Relaxed surfaces of BiKF4 (Pnma)

Miller indices refer to the conventional cell with roughly a = 6.3 Å, b = 3.9 Å, c = 15.8 Å. A slab's termination, or an adsorbate's site, needn't be the most stable one. Unless it was free, the lattice is the bulk crystal's, which may come from another functional.

A (111) slab (16 Bi, 64 F and 16 K atoms), relaxed in r2SCAN:
96
Lattice="7.3675 0 0 1.8836 15.5315 0 0 0 28.1558" pbc="T T F"
F 7.194 3.333 8.087
F 2.397 8.007 8.173
F 5.842 0.573 8.253
F 6.671 7.983 8.334
F 6.086 13.67 8.304
K 8.058 5.771 8.549
F 2.378 1.876 8.633
F 2.609 10.803 8.772
K 8.893 13.368 8.777
F 5.469 5.63 9.208
Bi 4.65 7.61 9.323
Bi 0.272 1.808 9.442
F 7.455 11.35 9.437
Bi 5.86 15.468 9.372
Bi 1.161 9.396 9.502
K 4.881 11.592 9.691
F 3.431 15.035 9.816
K 3.683 3.724 9.869
F 2.908 6.169 10.101
F 1.032 3.537 10.542
F 5.833 9.242 10.461
F 7.616 15.018 10.639
F 5.722 2.372 10.724
F 3.033 8.891 10.765
F 5.388 13.784 10.943
F 7.977 7.341 11.171
F 2.804 12.795 11.339
F 5.035 7.05 11.422
F 3.402 1.022 11.496
K 6.335 4.833 11.797
F 8.165 10.048 11.777
F 0.419 1.017 11.883
K 7.479 12.582 11.968
Bi 3.69 14.59 12.249
F 3.636 4.784 12.414
Bi 2.67 6.797 12.359
Bi 5.529 0.93 12.735
Bi 6.509 8.762 12.658
F 5.664 10.797 12.691
K 1.758 2.883 13.061
K 2.945 10.667 13.102
F 1.051 5.462 13.186
F 8.782 14.45 13.16
F 4.234 8.47 13.493
F 5.857 14.652 13.534
F 6.373 2.818 13.562
F 1.219 8.201 13.82
F 3.524 13.064 14.003
F 3.843 1.802 14.153
F 6.149 6.665 14.336
F 1.51 0.214 14.622
F 8.362 12.048 14.594
F 3.133 6.397 14.663
F 5.953 0.416 14.996
F 6.316 9.404 14.97
K 4.423 4.199 15.054
K 5.61 11.983 15.095
Bi 1.838 13.936 15.421
F 1.704 4.07 15.464
Bi 0.858 6.105 15.498
F 3.732 10.082 15.742
Bi 4.698 8.07 15.797
Bi 3.678 0.276 15.907
K 7.256 2.284 16.187
F 6.948 13.85 16.273
F 6.57 4.819 16.379
K 8.4 10.034 16.359
F 2.332 7.816 16.734
F 3.965 13.845 16.66
F 4.563 2.072 16.817
F 6.758 7.525 16.985
F 1.979 1.083 17.212
F 4.335 5.976 17.391
F 1.646 12.494 17.432
F 9.002 15.38 17.517
F 6.336 11.33 17.614
F 1.535 5.624 17.695
F 4.46 8.697 18.055
K 3.685 11.143 18.287
F 5.82 15.363 18.339
K 2.486 3.274 18.465
F 7.28 3.516 18.719
Bi 6.206 5.47 18.653
Bi 7.095 13.059 18.714
Bi 2.718 7.256 18.833
Bi 3.391 14.93 18.784
F 1.899 9.237 18.948
K 5.842 1.498 19.379
F 4.759 4.064 19.384
F 4.989 12.991 19.523
K 6.677 9.096 19.607
F 8.064 6.884 19.822
F 1.281 1.196 19.852
F 8.893 14.293 19.903
F 4.97 6.859 19.983
F 7.541 11.533 20.069

A (111) slab (16 Bi, 64 F and 16 K atoms), relaxed in r2SCAN with the first 34 atoms held:
96
Lattice="7.3675 0 0 1.8836 15.5315 0 0 0 27.8859" pbc="T T F"
F 4.208 8.479 11.803
F 6.368 2.777 11.891
F 5.832 14.59 11.861
F 1.206 8.196 12.151
F 3.816 1.8 12.362
F 3.552 13.067 12.38
F 6.161 6.67 12.59
F 1.536 0.276 12.88
F 3.159 6.387 12.939
F 8.367 12.089 12.851
F 6.294 9.379 13.243
F 5.901 0.394 13.314
K 4.458 4.199 13.254
K 5.651 11.935 13.398
Bi 0.882 6.171 13.735
F 1.743 4.119 13.817
Bi 1.86 13.933 13.756
Bi 3.624 0.269 14.13
F 3.741 10.082 14.069
Bi 4.602 8.03 14.15
K 7.2 2.267 14.488
F 6.558 4.822 14.643
K 8.393 10.002 14.632
F 6.95 13.808 14.572
F 2.325 7.814 14.947
F 4.485 2.112 15.035
F 3.948 13.925 15.006
F 6.69 7.531 15.296
F 1.932 1.135 15.506
F 1.668 12.402 15.524
F 4.278 6.005 15.735
F 6.483 11.424 15.995
F 8.903 15.143 16.025
F 1.276 5.722 16.083
F 1.896 10.81 7.441
F 1.045 2.659 7.669
Bi 7.141 0.961 7.838
F 6.457 9.564 7.858
Bi 1.122 8.929 7.955
F 3.23 15.037 8.195
K 3.329 3.278 8.419
K 4.39 11.088 8.387
F 2.641 5.793 8.521
F 5.725 2.413 8.715
F 7.712 15.131 8.953
F 3.015 8.749 9.119
F 5.297 13.365 9.41
F 7.867 7.331 9.476
F 8.153 9.932 9.813
F 2.801 12.636 9.812
F 3.392 0.997 9.914
F 0.353 1.213 9.855
F 5.087 6.937 9.904
K 6.446 4.759 9.982
K 7.602 12.565 10.023
Bi 2.914 6.653 10.464
Bi 3.812 14.438 10.455
F 3.75 4.608 10.702
F 5.629 10.62 10.811
Bi 5.387 0.828 11.041
Bi 6.436 8.566 11.092
F 8.758 14.507 11.435
K 1.641 2.757 11.519
F 1.067 5.39 11.506
K 2.801 10.585 11.521
K 2.683 3.616 16.365
F 4.417 8.812 16.38
K 3.842 11.444 16.367
F 5.977 15.226 16.451
Bi 6.415 5.635 16.794
Bi 7.465 13.374 16.845
F 7.222 3.582 17.075
F 1.734 9.594 17.184
Bi 2.57 7.549 17.422
Bi 3.555 15.295 17.431
K 5.25 1.637 17.863
K 6.406 9.442 17.904
F 7.764 7.264 17.982
F 5.131 12.989 18.03
F 2.092 13.205 17.972
F 2.683 1.566 18.074
F 4.699 4.27 18.073
F 4.985 6.87 18.41
F 0.187 0.836 18.476
F 2.469 5.452 18.767
F 7.023 14.602 18.933
F 7.126 11.789 19.171
F 2.843 8.408 19.365
K 1.094 3.114 19.499
K 2.155 10.924 19.467
F 4.138 14.696 19.691
Bi 4.361 5.272 19.931
F 6.394 4.638 20.028
Bi 5.71 13.24 20.048
F 4.439 11.542 20.217
F 3.588 3.391 20.445

A (210) slab (20 Bi, 80 F and 20 K atoms), relaxed in r2SCAN:
120
Lattice="9.7935 0 0 0 15.1954 0 0 0 26.5344" pbc="T T F"
F 3.389 0.799 7.697
F 8.285 6.798 7.697
K 5.916 10.648 8.027
K 1.02 12.145 8.027
Bi 1.16 0.888 8.057
Bi 6.056 6.71 8.057
F 8.718 10.469 8.207
F 3.821 12.324 8.207
F 8.908 2.05 8.296
F 4.012 5.547 8.296
F 6.303 0.782 8.562
F 1.785 2.868 8.606
F 6.681 4.73 8.606
F 1.407 6.815 8.562
F 4.317 8.196 8.583
F 1.494 9.746 8.612
F 6.391 13.047 8.612
F 9.214 14.597 8.583
K 4.526 2.942 8.758
K 9.423 4.656 8.758
F 6.943 8.516 9.057
Bi 9.552 8.572 9.112
Bi 4.655 14.221 9.112
F 2.046 14.277 9.057
Bi 7.96 0.975 10.048
Bi 3.063 6.622 10.048
F 0.808 0.995 10.158
F 5.705 6.603 10.158
K 3.239 10.525 10.308
K 8.136 12.268 10.308
F 6.015 10.576 10.745
F 1.118 12.217 10.745
F 3.644 0.632 10.821
F 6.013 2.1 10.823
F 1.116 5.498 10.823
F 8.541 6.966 10.821
F 8.657 2.948 10.862
F 3.76 4.649 10.862
F 1.221 8.325 10.923
F 8.658 9.714 10.879
F 3.761 13.079 10.879
F 6.118 14.468 10.923
K 1.662 3.036 11.371
K 6.558 4.562 11.371
F 4.291 8.467 11.486
Bi 6.64 8.592 11.536
Bi 1.743 14.201 11.536
F 9.187 14.326 11.486
F 7.6 0.903 12.612
F 2.703 6.695 12.612
Bi 5.264 0.944 12.664
Bi 0.367 6.654 12.664
K 0.381 10.561 12.813
K 5.277 12.232 12.813
F 3.142 10.522 13.076
F 8.039 12.271 13.076
F 0.846 0.755 13.184
F 3.229 2.102 13.193
F 8.126 5.495 13.193
F 5.743 6.843 13.184
F 5.793 9.7 13.342
F 0.897 13.093 13.342
F 8.176 8.352 13.351
F 3.279 14.441 13.351
F 5.88 2.924 13.458
F 0.983 4.673 13.458
K 8.642 2.964 13.722
K 3.745 4.634 13.722
F 1.422 8.501 13.922
Bi 3.759 8.542 13.87
F 6.319 14.292 13.922
Bi 8.655 14.251 13.87
F 4.732 0.869 15.049
Bi 2.382 0.994 14.999
Bi 7.279 6.604 14.999
F 9.628 6.728 15.049
K 7.361 10.634 15.163
K 2.464 12.159 15.163
F 7.801 0.727 15.611
F 2.904 6.871 15.611
F 0.365 2.116 15.656
F 5.261 5.481 15.656
F 5.378 8.229 15.713
F 3.009 9.697 15.712
F 0.366 10.546 15.672
F 5.262 12.247 15.672
F 7.906 13.096 15.712
F 0.481 14.564 15.713
F 3.008 2.979 15.789
F 7.904 4.619 15.789
K 5.783 2.927 16.226
K 0.887 4.67 16.226
F 8.214 8.592 16.376
F 3.317 14.201 16.376
Bi 1.062 8.573 16.487
Bi 5.959 14.22 16.487
Bi 9.264 0.974 17.423
Bi 4.367 6.624 17.423
F 2.079 0.919 17.477
F 6.976 6.679 17.477
K 4.496 10.54 17.777
K 9.393 12.253 17.777
F 7.528 2.149 17.922
F 2.632 5.449 17.922
F 7.238 10.466 17.929
F 2.341 12.327 17.929
F 4.705 0.598 17.951
F 9.602 6.999 17.951
F 2.719 8.38 17.972
F 7.616 14.413 17.972
F 0.114 9.648 18.238
F 5.011 13.145 18.238
F 0.304 2.871 18.328
F 5.201 4.727 18.328
K 3.106 3.051 18.508
K 8.003 4.547 18.508
Bi 7.863 8.485 18.477
Bi 2.966 14.308 18.477
F 5.634 8.397 18.838
F 0.737 14.396 18.838

A (013) slab (16 Bi, 64 F and 16 K atoms), relaxed in r2SCAN with the first 36 atoms held:
96
Lattice="6.3563 0 0 0 18.8625 0 0 0 27.9912" pbc="T T F"
K 1.443 7.368 12.011
K 1.735 16.799 12.011
F 2.326 4.427 12.16
F 0.852 13.859 12.16
Bi 4.746 4.63 12.309
Bi 4.788 14.061 12.309
Bi 1.61 1.992 12.681
Bi 1.568 11.423 12.681
F 4.03 2.194 12.83
F 5.504 11.625 12.83
K 4.622 8.685 12.98
K 4.913 18.116 12.98
F 5.744 6.233 13.489
F 0.699 9.408 13.511
F 3.79 15.665 13.489
F 2.479 18.839 13.511
F 6.294 3.489 13.782
F 3.24 12.92 13.782
F 0.062 0.926 14.209
F 3.116 10.357 14.209
F 3.877 4.438 14.48
F 2.566 7.612 14.503
F 5.658 13.869 14.48
F 0.612 17.043 14.503
K 1.443 5.16 15.012
K 1.735 14.592 15.012
F 2.326 2.22 15.161
F 0.852 11.651 15.161
Bi 4.746 2.423 15.31
Bi 4.788 11.854 15.31
Bi 1.568 9.216 15.682
Bi 1.61 18.647 15.682
F 5.504 9.418 15.831
F 4.03 18.849 15.831
K 4.622 6.478 15.981
K 4.913 15.909 15.981
F 6.096 7.83 7.802
F 3.439 17.261 7.802
F 1.717 2.914 8.062
F 1.461 12.345 8.062
K 1.873 0.236 8.582
K 1.305 9.668 8.582
F 2.442 6.17 8.913
F 3.637 8.808 8.922
F 0.736 15.601 8.913
F 5.897 18.24 8.922
Bi 4.768 7.045 9.256
Bi 4.766 16.477 9.256
Bi 1.829 4.207 9.748
Bi 1.349 13.638 9.748
F 4.009 4.123 9.9
F 5.525 13.554 9.9
K 4.916 1.451 10.122
K 4.619 10.882 10.122
F 2.441 2.057 10.541
F 5.796 8.479 10.5
F 0.737 11.488 10.541
F 3.738 17.91 10.5
F 6.281 5.712 10.64
F 3.254 15.143 10.64
F 0.069 3.126 11.213
F 3.109 12.557 11.213
F 3.856 6.627 11.464
F 5.678 16.059 11.464
F 0.572 0.395 11.574
F 2.606 9.826 11.574
F 5.784 4.02 16.417
F 3.75 13.451 16.417
F 0.678 7.218 16.527
F 2.5 16.649 16.527
F 6.287 1.288 16.778
F 3.247 10.72 16.778
F 3.103 8.133 17.351
F 0.076 17.565 17.351
F 3.915 2.357 17.45
F 2.618 5.367 17.492
F 5.619 11.788 17.45
F 0.56 14.798 17.492
K 1.441 2.964 17.869
K 1.737 12.395 17.869
F 2.347 0.291 18.092
F 0.831 9.723 18.092
Bi 4.527 0.207 18.243
Bi 5.007 9.639 18.243
Bi 1.59 6.8 18.735
Bi 1.588 16.231 18.735
F 0.459 5.037 19.069
F 5.62 7.675 19.078
F 2.719 14.469 19.069
F 3.914 17.107 19.078
K 4.483 4.178 19.409
K 5.051 13.609 19.409
F 4.639 1.5 19.929
F 4.895 10.931 19.929
F 2.918 6.016 20.189
F 0.261 15.447 20.189

A (001) slab (4 Bi, 16 F and 4 K atoms), relaxed in r2SCAN:
24
Lattice="3.7252 0 0 0 6.3563 0 0 0 29.12" pbc="T T F"
F 2.794 0.378 7.947
K 0.931 4.939 7.972
F 0.931 2.441 8.59
Bi 2.794 1.603 9.756
F 0.931 0.109 9.93
F 2.794 4.087 9.981
F 0.931 2.38 11.447
Bi 0.931 4.765 11.737
F 2.794 6.307 11.678
F 2.794 3.901 12.852
K 2.794 1.469 13.724
F 0.931 5.759 13.723
F 0.931 2.581 15.397
K 2.794 4.647 15.396
F 2.794 0.723 16.268
Bi 0.931 1.587 17.383
F 2.794 3.129 17.442
F 0.931 5.558 17.673
F 2.794 0.909 19.139
F 0.931 3.287 19.19
Bi 2.794 4.781 19.364
F 0.931 5.619 20.53
K 0.931 1.761 21.148
F 2.794 3.556 21.173
